Relaxed structures: Ru(0001) on Ti-ended PbTiO3(100) (tetragonal perovskite structure)

The metal film is strained to fit the substrate, and the learned potential PET-MAD placed it. DFT then relaxed the substrate's upper half and the film's two nearest planes, with the rest of the film rigid.

The substrate's slab alone (36 O, 12 Pb and 12 Ti atoms), relaxed in r2SCAN+rVV10:
60
Lattice="3.8744 4.215 0 -7.7487 8.43 0 0 0 29.2256" pbc="T T F"
O -1.937 2.619 5.501
O 1.937 2.619 5.501
Pb -0.003 3.999 5.5
O -5.811 6.834 5.501
O -1.937 6.834 5.501
Pb -3.878 8.214 5.5
Pb -0.003 8.214 5.5
Pb -3.878 12.429 5.5
Ti -1.937 2.232 7.343
Ti 1.937 2.232 7.343
O -1.935 4.669 7.339
O 1.939 4.669 7.339
Ti -5.812 6.447 7.343
Ti -1.937 6.447 7.343
O -5.81 8.884 7.339
O -1.935 8.884 7.339
O 0 2.63 7.377
O -3.874 6.845 7.377
O 0 6.845 7.377
O -3.874 11.06 7.377
O -1.937 2.609 9.332
O 1.937 2.609 9.332
Pb 0 4.192 9.332
O -5.812 6.824 9.332
O -1.937 6.824 9.332
Pb -3.874 8.407 9.332
Pb 0 8.407 9.332
Pb -3.874 12.622 9.332
Ti -1.937 2.258 11.228
Ti 1.937 2.258 11.228
Ti -5.811 6.473 11.228
Ti -1.937 6.473 11.228
O 0 2.618 11.263
O -1.937 4.713 11.259
O 1.937 4.713 11.259
O -3.874 6.833 11.263
O 0 6.833 11.263
O -5.811 8.928 11.259
O -1.937 8.928 11.259
O -3.874 11.048 11.263
O -1.937 2.588 13.215
O 1.937 2.588 13.215
O -5.812 6.803 13.215
O -1.937 6.803 13.215
Pb 0 0.068 13.357
Pb -3.874 4.282 13.357
Pb 0 4.282 13.357
Pb -3.874 8.497 13.357
Ti -1.937 2.282 15.017
Ti 1.937 2.282 15.017
Ti -5.811 6.497 15.017
Ti -1.937 6.497 15.017
O -1.937 4.742 15.07
O 1.937 4.742 15.07
O -5.811 8.957 15.07
O -1.937 8.957 15.07
O 0 2.599 15.217
O -3.874 6.814 15.217
O 0 6.814 15.217
O -3.874 11.029 15.217

The strained film alone (40 Ru atoms), relaxed in r2SCAN+rVV10:
40
Lattice="3.8744 4.215 0 -7.7487 8.43 0 0 0 29.2256" pbc="T T F"
Ru 0.763 0.892 17.604
Ru 2.7 3 17.604
Ru -0.012 3.421 17.604
Ru -2.724 3.843 17.604
Ru 1.925 5.529 17.604
Ru -0.787 5.95 17.604
Ru -3.499 6.372 17.604
Ru -6.211 6.793 17.604
Ru -1.562 8.479 17.604
Ru -4.274 8.901 17.604
Ru -0.441 1.881 19.627
Ru 1.496 3.989 19.627
Ru -1.216 4.41 19.627
Ru -3.928 4.832 19.627
Ru 0.721 6.518 19.627
Ru -1.991 6.939 19.627
Ru -4.703 7.361 19.627
Ru -2.766 9.468 19.627
Ru -5.478 9.89 19.627
Ru -3.541 11.997 19.627
Ru 0.765 0.885 21.724
Ru 2.702 2.992 21.724
Ru -0.01 3.414 21.724
Ru -2.722 3.835 21.724
Ru 1.927 5.521 21.724
Ru -0.785 5.943 21.724
Ru -3.497 6.364 21.724
Ru -6.209 6.786 21.724
Ru -1.56 8.472 21.724
Ru -4.272 8.893 21.724
Ru -0.398 1.868 23.852
Ru 1.54 3.976 23.852
Ru -1.172 4.397 23.852
Ru -3.885 4.819 23.852
Ru 0.765 6.505 23.852
Ru -1.947 6.926 23.852
Ru -4.659 7.348 23.852
Ru -2.722 9.455 23.852
Ru -5.434 9.877 23.852
Ru -3.497 11.984 23.852
